Relaxed structures from a DFT study of Ti(CH3NCH2)(N(CH3)2)3 adsorbed on Si-terminated C54-TiSi2(111)

They can include metastable forms and reference structures, such as a clean host or a free molecule. Learned potentials proposed many of the starting structures, and made any amorphous part.

A slab (C8H23N4Si64Ti33), relaxed in rev-vdW-DF2 with the first 40 atoms held:
132
Lattice="13.9682 0 0 -5.9337 13.0041 0 0 0 25" pbc="T T F"
Si 10.981 0.555 6
Si 1.509 2.181 6
Si 6.006 3.806 6
Si 10.502 5.432 6
Si 1.03 7.057 6
Si 5.526 8.683 6
Si -3.946 10.308 6
Si 0.551 11.934 6
Si 8.08 1.548 6.934
Si -1.392 3.174 6.934
Si 3.104 4.799 6.934
Si 7.601 6.425 6.934
Si -1.871 8.05 6.934
Si 2.625 9.676 6.934
Si 7.122 11.301 6.934
Si -2.35 12.927 6.934
Ti 13.449 0.798 7.256
Ti 3.977 2.423 7.256
Ti 8.473 4.049 7.256
Ti -0.999 5.674 7.256
Ti 3.498 7.3 7.256
Ti 7.994 8.925 7.256
Ti -1.478 10.551 7.256
Ti 3.019 12.176 7.256
Ti 6.051 0.165 8.19
Ti 10.548 1.791 8.19
Ti 1.076 3.416 8.19
Ti 5.572 5.042 8.19
Ti 10.068 6.667 8.19
Ti 0.597 8.293 8.19
Ti 5.093 9.918 8.19
Ti -4.379 11.544 8.19
Si 1.948 1.04 8.512
Si 6.445 2.666 8.512
Si 10.941 4.291 8.512
Si 1.469 5.917 8.512
Si 5.965 7.542 8.512
Si -3.506 9.168 8.512
Si 0.99 10.793 8.512
Si 5.486 12.419 8.512
Si 7.544 10.204 9.45
Si -1.942 11.829 9.442
Si 8.497 0.453 9.454
Si 13.003 2.078 9.462
Si 3.53 3.705 9.458
Si 8.034 5.33 9.459
Si -1.451 6.962 9.479
Si 3.049 8.581 9.469
Si 4.337 1.295 9.714
Si 8.833 2.922 9.735
Si -0.64 4.543 9.742
Si 3.864 6.166 9.733
Si 8.36 7.798 9.732
Si 3.375 11.046 9.746
Si 7.876 12.671 9.726
Si -1.105 9.424 9.771
Si 10.904 0.659 10.548
Si 1.44 2.287 10.538
Si 0.952 7.153 10.459
Si 5.946 3.917 10.55
Si 10.444 5.559 10.553
Si 5.462 8.791 10.552
Si -4.015 10.433 10.587
Si 0.464 12.048 10.581
Ti 6.817 1.527 11.104
Ti 11.304 3.147 11.134
Ti 1.846 4.777 11.147
Ti 6.345 6.406 11.132
Ti 5.869 11.282 11.133
Ti -3.602 12.914 11.119
Ti -3.1 8.052 11.209
Ti 1.336 9.635 11.212
Ti 13.367 0.904 11.904
Ti 3.912 2.525 11.899
Ti 8.404 4.179 11.907
Ti -1.067 5.839 11.901
Ti 3.465 7.426 11.889
Ti 7.937 9.06 11.881
Ti -1.626 10.67 11.906
Ti 2.859 12.282 11.912
Si 4.823 0.149 12.219
Si 8.347 11.544 12.236
Si 9.188 1.817 12.265
Si -0.3 3.467 12.254
Si 4.238 5.071 12.261
Si 8.731 6.716 12.251
Si 3.752 9.966 12.257
Si 1.104 7.049 12.75
Si 11.051 0.399 12.904
Si 1.593 2.099 12.895
Si 6.114 3.666 12.912
Si 10.605 5.308 12.91
Si -0.958 8.39 12.919
Si 5.659 8.593 12.917
Si -3.809 10.116 13.115
Si 0.558 11.548 13.09
H 3.722 0.626 14.622
H 1.44 9.424 14.846
H -3.497 7.81 14.871
C -0.868 8.045 14.898
N 0.527 11.347 14.936
H -1.513 7.144 15.018
N -3.859 9.906 14.96
Ti -1.664 10.61 14.989
H 0.171 7.679 15.053
H 6.094 0.426 15.18
H 8.788 8.255 15.227
H 8.09 10.496 15.315
H 2.543 10.746 15.294
H -4.702 11.84 15.253
C 9.844 8.528 15.413
C 1.515 10.359 15.417
H 1.842 12.932 15.49
C -4.85 10.804 15.586
C 0.783 12.637 15.612
C 3.514 0.468 15.69
H 2.453 0.745 15.865
N -1.171 9.039 15.904
N -2.166 12.102 16.079
H 4.136 1.179 16.271
H 10.049 8.441 16.493
H 1.341 10.144 16.484
H -4.753 10.762 16.682
H 0.558 12.549 16.688
C -0.995 8.551 17.252
H 0.022 8.134 17.382
H -1.71 7.736 17.48
C -2.387 11.909 17.5
H -2.38 10.845 17.77
H -3.369 12.322 17.806
H -1.129 9.351 17.993
H -1.614 12.426 18.105

A slab (C8H23N4Si64Ti33), relaxed in rev-vdW-DF2 with the first 40 atoms held:
132
Lattice="13.9682 0 0 -5.9337 13.0041 0 0 0 25" pbc="T T F"
Si 10.981 0.555 6
Si 1.509 2.181 6
Si 6.006 3.806 6
Si 10.502 5.432 6
Si 1.03 7.057 6
Si 5.526 8.683 6
Si -3.946 10.308 6
Si 0.551 11.934 6
Si 8.08 1.548 6.934
Si -1.392 3.174 6.934
Si 3.104 4.799 6.934
Si 7.601 6.425 6.934
Si -1.871 8.05 6.934
Si 2.625 9.676 6.934
Si 7.122 11.301 6.934
Si -2.35 12.927 6.934
Ti 13.449 0.798 7.256
Ti 3.977 2.423 7.256
Ti 8.473 4.049 7.256
Ti -0.999 5.674 7.256
Ti 3.498 7.3 7.256
Ti 7.994 8.925 7.256
Ti -1.478 10.551 7.256
Ti 3.019 12.176 7.256
Ti 6.051 0.165 8.19
Ti 10.548 1.791 8.19
Ti 1.076 3.416 8.19
Ti 5.572 5.042 8.19
Ti 10.068 6.667 8.19
Ti 0.597 8.293 8.19
Ti 5.093 9.918 8.19
Ti -4.379 11.544 8.19
Si 1.948 1.04 8.512
Si 6.445 2.666 8.512
Si 10.941 4.291 8.512
Si 1.469 5.917 8.512
Si 5.965 7.542 8.512
Si -3.506 9.168 8.512
Si 0.99 10.793 8.512
Si 5.486 12.419 8.512
Si 8.501 0.451 9.448
Si 3.52 3.71 9.45
Si -1.446 6.967 9.445
Si 12.998 2.079 9.467
Si 8.027 5.333 9.456
Si 3.055 8.581 9.462
Si 7.545 10.205 9.465
Si -1.921 11.828 9.455
Si 4.331 1.293 9.721
Si 8.831 2.92 9.717
Si -0.652 4.557 9.734
Si 3.86 6.175 9.734
Si 8.356 7.797 9.739
Si -1.111 9.42 9.738
Si 3.379 11.048 9.741
Si 7.871 12.663 9.723
Si 1.441 2.28 10.545
Si 5.928 3.916 10.546
Si 10.439 5.522 10.529
Si 0.962 7.152 10.54
Si -4.004 10.41 10.544
Si 10.909 0.67 10.566
Si 5.468 8.801 10.556
Si 0.484 12.037 10.552
Ti 6.817 1.528 11.11
Ti 1.836 4.76 11.144
Ti 6.333 6.402 11.131
Ti -3.127 8.006 11.139
Ti 1.361 9.647 11.144
Ti -3.606 12.907 11.121
Ti 11.336 3.14 11.163
Ti 5.854 11.295 11.172
Ti 13.381 0.898 11.887
Ti 3.862 2.551 11.874
Ti 8.372 4.169 11.889
Ti -1.084 5.786 11.918
Ti 3.438 7.427 11.905
Ti 7.914 9.054 11.904
Ti -1.552 10.68 11.898
Ti 2.967 12.32 11.893
Si 4.716 0.216 12.247
Si 9.257 1.813 12.2
Si 4.215 5.076 12.264
Si 8.682 6.717 12.28
Si -0.762 8.331 12.275
Si 3.742 9.971 12.268
Si 8.246 11.588 12.273
Si -0.206 3.39 12.546
Si 6.082 3.65 12.903
Si 10.55 5.338 12.879
Si 1.132 6.961 12.89
Si 5.623 8.575 12.921
Si -3.845 10.149 12.897
Si 0.676 11.839 12.916
Si 1.642 1.794 13.025
Si 11.161 0.609 13.077
C -0.395 4.062 14.399
H -1.147 4.892 14.412
H -3.969 12.344 14.59
H 0.559 4.542 14.698
H 3.453 0.258 14.932
N 11.125 0.717 14.932
Ti 13.371 1.189 14.908
N 1.67 1.432 14.857
H 10.543 2.759 15.007
H 7.547 11.233 15.062
H 5.286 11.598 15.068
C 2.376 0.176 15.171
H 9.206 1.593 15.24
N -0.804 3.038 15.345
H 1.883 3.482 15.421
H 3.673 12.289 15.363
C 10.271 1.797 15.46
H 3.37 2.514 15.545
C 4.757 12.443 15.528
C 2.273 2.495 15.687
C 7.735 11.488 16.118
H -3.665 12.956 16.244
N 7.67 12.921 16.335
H 8.734 11.085 16.379
H 11.971 4.323 16.524
H 10.39 1.867 16.555
C -1.179 3.586 16.637
H 4.959 12.445 16.612
H 6.989 10.946 16.734
H 2.065 2.302 16.753
H -0.327 4.109 17.114
H 12.436 2.799 17.319
C 13.824 0.266 17.722
H -0.089 1.355 17.858
H -5.127 12.841 18.1
H 7.081 12.884 18.376

A slab (C8H23N4Si64Ti33), relaxed in rev-vdW-DF2 with the first 40 atoms held:
132
Lattice="13.9682 0 0 -5.9337 13.0041 0 0 0 25" pbc="T T F"
Si 10.981 0.555 6
Si 1.509 2.181 6
Si 6.006 3.806 6
Si 10.502 5.432 6
Si 1.03 7.057 6
Si 5.526 8.683 6
Si -3.946 10.308 6
Si 0.551 11.934 6
Si 8.08 1.548 6.934
Si -1.392 3.174 6.934
Si 3.104 4.799 6.934
Si 7.601 6.425 6.934
Si -1.871 8.05 6.934
Si 2.625 9.676 6.934
Si 7.122 11.301 6.934
Si -2.35 12.927 6.934
Ti 13.449 0.798 7.256
Ti 3.977 2.423 7.256
Ti 8.473 4.049 7.256
Ti -0.999 5.674 7.256
Ti 3.498 7.3 7.256
Ti 7.994 8.925 7.256
Ti -1.478 10.551 7.256
Ti 3.019 12.176 7.256
Ti 6.051 0.165 8.19
Ti 10.548 1.791 8.19
Ti 1.076 3.416 8.19
Ti 5.572 5.042 8.19
Ti 10.068 6.667 8.19
Ti 0.597 8.293 8.19
Ti 5.093 9.918 8.19
Ti -4.379 11.544 8.19
Si 1.948 1.04 8.512
Si 6.445 2.666 8.512
Si 10.941 4.291 8.512
Si 1.469 5.917 8.512
Si 5.965 7.542 8.512
Si -3.506 9.168 8.512
Si 0.99 10.793 8.512
Si 5.486 12.419 8.512
Si 12.998 2.076 9.448
Si 3.05 8.592 9.445
Si 8.509 0.449 9.455
Si 3.527 3.705 9.469
Si 8.015 5.336 9.451
Si -1.445 6.958 9.457
Si 7.551 10.206 9.462
Si -1.926 11.83 9.465
Si 4.333 1.283 9.723
Si 8.829 2.918 9.721
Si -0.64 4.545 9.719
Si 3.846 6.181 9.733
Si 8.357 7.801 9.736
Si -1.116 9.422 9.739
Si 3.385 11.045 9.738
Si 7.876 12.673 9.739
Si 5.936 3.903 10.542
Si 10.425 5.541 10.546
Si 0.967 7.147 10.528
Si 5.459 8.777 10.542
Si 0.493 12.035 10.543
Si 10.914 0.659 10.552
Si 1.437 2.299 10.566
Si -4.004 10.426 10.556
Ti 6.824 1.529 11.121
Ti 11.317 3.154 11.112
Ti -3.139 8.027 11.132
Ti 1.369 9.632 11.138
Ti 5.857 11.273 11.142
Ti 1.867 4.768 11.165
Ti 6.328 6.381 11.154
Ti -3.619 12.921 11.171
Ti 13.396 0.94 11.891
Ti 3.91 2.524 11.885
Ti 8.361 4.177 11.873
Ti -1.097 5.792 11.89
Ti 3.411 7.415 11.91
Ti 7.931 9.051 11.907
Ti -1.557 10.68 11.904
Ti 2.945 12.305 11.898
Si 9.215 1.842 12.244
Si -0.206 3.435 12.211
Si 4.707 0.21 12.276
Si 8.711 6.701 12.264
Si -0.79 8.341 12.279
Si 3.736 9.957 12.274
Si 8.239 11.595 12.265
Si 4.272 5.016 12.58
Si 11.106 0.459 12.916
Si 10.579 5.276 12.903
Si 1.081 6.965 12.878
Si 5.626 8.577 12.894
Si -3.85 10.199 12.921
Si 0.651 11.773 12.896
Si 6.137 3.431 13.021
Si 1.693 2.199 13.075
C 4.059 5.645 14.445
H 3.283 6.45 14.463
H 6.512 0.972 14.569
H 4.996 6.151 14.757
H 7.982 1.916 14.914
N 1.675 2.25 14.931
Ti 3.915 2.763 14.911
N 6.176 3.056 14.851
H 1.825 0.128 15.013
H -1.862 12.798 15.046
H 1.049 4.276 15.063
C 6.907 1.812 15.155
H 0.196 0.769 15.332
H -0.259 3.074 15.282
N 3.677 4.598 15.378
H 6.359 5.107 15.423
C 1.276 0.946 15.497
C 0.803 3.297 15.495
H 7.86 4.162 15.54
C 6.764 4.125 15.685
C 4.267 0.05 16.101
H 6.808 1.578 16.226
N 4.178 1.48 16.324
H -0.657 12.669 16.349
H 1.482 0.927 16.58
H 0.932 3.342 16.59
H 2.457 5.838 16.577
C 3.291 5.117 16.678
H -2.395 12.496 16.724
H 6.561 3.926 16.75
H 4.133 5.651 17.163
H 2.956 4.312 17.348
C 4.41 1.827 17.709
H 4.455 2.916 17.85
H 5.37 1.406 18.074
H 3.613 1.428 18.371

A slab (C8H23N4Si64Ti33), relaxed in rev-vdW-DF2 with the first 40 atoms held:
132
Lattice="13.9682 0 0 -5.9337 13.0041 0 0 0 25" pbc="T T F"
Si 10.981 0.555 6
Si 1.509 2.181 6
Si 6.006 3.806 6
Si 10.502 5.432 6
Si 1.03 7.057 6
Si 5.526 8.683 6
Si -3.946 10.308 6
Si 0.551 11.934 6
Si 8.08 1.548 6.934
Si -1.392 3.174 6.934
Si 3.104 4.799 6.934
Si 7.601 6.425 6.934
Si -1.871 8.05 6.934
Si 2.625 9.676 6.934
Si 7.122 11.301 6.934
Si -2.35 12.927 6.934
Ti 13.449 0.798 7.256
Ti 3.977 2.423 7.256
Ti 8.473 4.049 7.256
Ti -0.999 5.674 7.256
Ti 3.498 7.3 7.256
Ti 7.994 8.925 7.256
Ti -1.478 10.551 7.256
Ti 3.019 12.176 7.256
Ti 6.051 0.165 8.19
Ti 10.548 1.791 8.19
Ti 1.076 3.416 8.19
Ti 5.572 5.042 8.19
Ti 10.068 6.667 8.19
Ti 0.597 8.293 8.19
Ti 5.093 9.918 8.19
Ti -4.379 11.544 8.19
Si 1.948 1.04 8.512
Si 6.445 2.666 8.512
Si 10.941 4.291 8.512
Si 1.469 5.917 8.512
Si 5.965 7.542 8.512
Si -3.506 9.168 8.512
Si 0.99 10.793 8.512
Si 5.486 12.419 8.512
Si -1.934 11.846 9.445
Si 8.508 0.45 9.46
Si 13.005 2.081 9.463
Si 3.529 3.703 9.457
Si 8.028 5.322 9.454
Si -1.454 6.971 9.477
Si 3.046 8.579 9.467
Si 7.551 10.203 9.453
Si 4.341 1.298 9.737
Si 8.834 2.917 9.726
Si -0.645 4.54 9.727
Si 3.865 6.167 9.733
Si 8.362 7.8 9.729
Si 3.382 11.048 9.748
Si 7.869 12.674 9.716
Si -1.12 9.439 9.754
Si 0.953 7.147 10.462
Si 5.466 8.789 10.54
Si 10.922 0.673 10.557
Si 1.448 2.285 10.552
Si 5.938 3.916 10.55
Si 10.416 5.591 10.569
Si -4.015 10.432 10.565
Si 0.479 12.034 10.551
Ti 6.821 1.524 11.136
Ti 1.843 4.777 11.138
Ti 6.357 6.402 11.137
Ti 5.868 11.279 11.134
Ti -3.612 12.904 11.115
Ti 11.305 3.178 11.161
Ti -3.093 8.066 11.2
Ti 1.331 9.618 11.207
Ti 13.38 0.899 11.903
Ti 3.899 2.559 11.907
Ti 8.408 4.167 11.878
Ti -1.103 5.81 11.876
Ti 3.451 7.429 11.882
Ti 7.939 9.017 11.892
Ti -1.631 10.695 11.9
Ti 2.931 12.295 11.912
Si -0.28 3.454 12.233
Si 8.333 11.523 12.207
Si 4.695 0.215 12.269
Si 9.21 1.824 12.252
Si 4.244 5.09 12.261
Si 8.832 6.664 12.327
Si 3.744 9.962 12.268
Si 1.106 6.982 12.757
Si -0.915 8.322 12.758
Si 11.083 0.413 12.919
Si 1.603 2.073 12.919
Si 6.123 3.697 12.912
Si 5.635 8.562 12.892
Si 0.616 11.785 12.906
Si 10.63 5.164 13.074
Si -3.878 10.077 13.107
H 7.404 6.347 14.725
C -0.903 8.481 14.712
H 7.685 9.462 14.724
Ti 10.168 7.455 14.755
N 10.636 5.071 14.897
N -4.18 9.782 14.916
H 8.624 4.395 14.992
H -1.227 5.311 15.039
H -0.815 9.547 15.007
H 0.045 8.015 15.055
H 8.146 11.131 15.148
H 12.168 3.629 15.243
C 8.392 10.064 15.312
H 9.839 3.172 15.434
N -2.018 7.827 15.369
C 9.583 4.245 15.508
C -2.026 4.689 15.466
H -2.267 10.555 15.457
C 7.479 6.673 15.773
C -3.304 10.574 15.804
H -3.634 11.629 15.816
H 6.699 7.443 15.938
N 8.797 7.209 16.079
H 7.235 5.808 16.422
H 8.254 9.835 16.379
H 9.461 4.508 16.573
H -2.035 4.814 16.561
C -1.74 7.58 16.778
H -3.347 10.192 16.837
H -0.792 7.021 16.888
H -2.529 6.976 17.249
H -1.634 8.526 17.346
C 8.896 7.547 17.487
H 9.773 8.171 17.7
H 8.001 8.109 17.816
H 8.954 6.638 18.121
